Relaxed structures from a DFT study of the etch step (*Ge)2(*GeCl)SiCl → the surface without it + SiCl2(g) (SiCl2 leaving, with its neighbour's Cl; Ge in place of three of the site's Si neighbours) on Si(100)-(2×1), with one Cl on each dimer atom

They can include metastable forms and reference structures, such as a clean host or a free molecule. Learned potentials proposed many of the starting structures, and made any amorphous part.

A slab (Cl6Ge3H16Si52), relaxed in r2SCAN+rVV10 with the first 32 atoms held:
77
Lattice="10.8715 0 0 0 10.8715 0 0 0 27.5" pbc="T T F"
H 0.805 0.805 6.004
H 6.24 0.804 6
H 1.913 1.913 6.004
H 7.35 1.914 6
H 3.523 3.523 6.004
H 8.958 3.522 6
H 4.63 4.63 6.004
H 10.068 4.632 6
H 0.804 6.24 6
H 6.241 6.241 6.004
H 1.914 7.35 6
H 7.348 7.348 6.004
H 3.522 8.958 6
H 8.959 8.959 6.004
H 4.632 10.068 6
H 10.066 10.066 6.004
Si 0 0 6.927
Si 5.436 0 6.927
Si 2.718 2.718 6.927
Si 8.154 2.718 6.927
Si 0 5.436 6.927
Si 5.436 5.436 6.927
Si 2.718 8.154 6.927
Si 8.154 8.154 6.927
Si 4.077 1.359 8.286
Si 9.513 1.359 8.286
Si 1.359 4.077 8.286
Si 6.795 4.077 8.286
Si 4.077 6.795 8.286
Si 9.513 6.795 8.286
Si 1.359 9.513 8.286
Si 6.795 9.513 8.286
Si 8.135 0.019 9.639
Si 5.478 2.676 9.628
Si 10.858 2.742 9.648
Si 2.692 5.462 9.642
Si 5.412 8.167 9.648
Si 10.87 8.155 9.631
Si 8.172 5.417 9.655
Si 2.737 10.853 9.655
Si 1.375 1.382 10.946
Si 4.097 4.056 10.875
Si 6.772 6.779 10.946
Si 9.501 9.524 10.943
Si 1.329 6.825 11.041
Si 6.811 1.343 11.079
Si 9.528 4.081 11.086
Si 4.073 9.498 11.086
Si 0.001 0.026 12.255
Si 2.777 2.749 12.255
Si 5.405 5.376 12.255
Si 8.128 8.153 12.255
Si 8.167 2.719 12.469
Si 0.004 5.487 12.468
Si 2.666 8.15 12.468
Si 5.435 10.859 12.469
Si 9.632 1.359 13.743
Si 4.097 1.466 13.737
Si 6.688 4.057 13.737
Si 9.422 6.87 13.739
Si 6.795 9.393 13.743
Si 1.284 9.603 13.739
Ge 1.654 4.252 13.755
Ge 3.903 6.501 13.754
Si 2.277 0.541 14.902
Si 7.614 5.877 14.903
Si 10.344 8.682 14.946
Si 8.631 10.395 14.936
Si 0.639 2.323 14.961
Si 5.831 7.515 14.962
Ge 4.791 3.363 15.133
Cl 2.801 0.045 16.841
Cl 8.111 5.352 16.841
Cl 8.105 0.048 16.863
Cl 0.105 2.704 16.914
Cl 5.45 8.049 16.914
Cl 10.842 8.184 16.884

A slab (Cl6Ge3H16Si52), relaxed in r2SCAN+rVV10 with the first 32 atoms held:
77
Lattice="10.8715 0 0 0 10.8715 0 0 0 27.5" pbc="T T F"
H 0.805 0.805 6.004
H 6.24 0.804 6
H 1.913 1.913 6.004
H 7.35 1.914 6
H 3.523 3.523 6.004
H 8.958 3.522 6
H 4.63 4.63 6.004
H 10.068 4.632 6
H 0.804 6.24 6
H 6.241 6.241 6.004
H 1.914 7.35 6
H 7.348 7.348 6.004
H 3.522 8.958 6
H 8.959 8.959 6.004
H 4.632 10.068 6
H 10.066 10.066 6.004
Si 0 0 6.927
Si 5.436 0 6.927
Si 2.718 2.718 6.927
Si 8.154 2.718 6.927
Si 0 5.436 6.927
Si 5.436 5.436 6.927
Si 2.718 8.154 6.927
Si 8.154 8.154 6.927
Si 4.077 1.359 8.286
Si 9.513 1.359 8.286
Si 1.359 4.077 8.286
Si 6.795 4.077 8.286
Si 4.077 6.795 8.286
Si 9.513 6.795 8.286
Si 1.359 9.513 8.286
Si 6.795 9.513 8.286
Si 8.151 0.003 9.634
Si 5.465 2.689 9.642
Si 8.169 5.412 9.647
Si 2.678 5.475 9.627
Si 0.016 8.138 9.636
Si 2.742 10.856 9.647
Si 10.853 2.738 9.656
Si 5.416 8.173 9.657
Si 1.381 1.371 10.943
Si 4.061 4.093 10.875
Si 6.783 6.772 10.943
Si 9.522 9.504 10.94
Si 6.823 1.331 11.055
Si 9.496 4.072 11.089
Si 1.342 6.812 11.067
Si 4.081 9.53 11.089
Si 2.768 2.753 12.248
Si 5.402 5.385 12.249
Si 0.018 0.006 12.254
Si 8.148 8.136 12.254
Si 5.47 0.018 12.49
Si 8.137 2.683 12.489
Si 10.854 5.45 12.457
Si 2.704 8.171 12.457
Si 9.598 1.283 13.748
Si 4.232 1.647 13.707
Si 6.508 3.921 13.707
Si 9.392 6.798 13.734
Si 6.871 9.427 13.748
Si 1.357 9.634 13.734
Ge 1.465 4.096 13.779
Ge 4.058 6.687 13.78
Si 2.376 0.631 14.923
Si 0.549 2.218 14.93
Si 7.524 5.778 14.923
Si 5.936 7.604 14.931
Si 10.393 8.632 14.936
Si 8.682 10.344 14.948
Ge 3.432 4.72 15.181
Cl 2.821 0.074 16.858
Cl 0.089 2.699 16.887
Cl 8.082 5.332 16.857
Cl 0.047 8.107 16.863
Cl 5.455 8.063 16.888
Cl 8.182 10.845 16.886
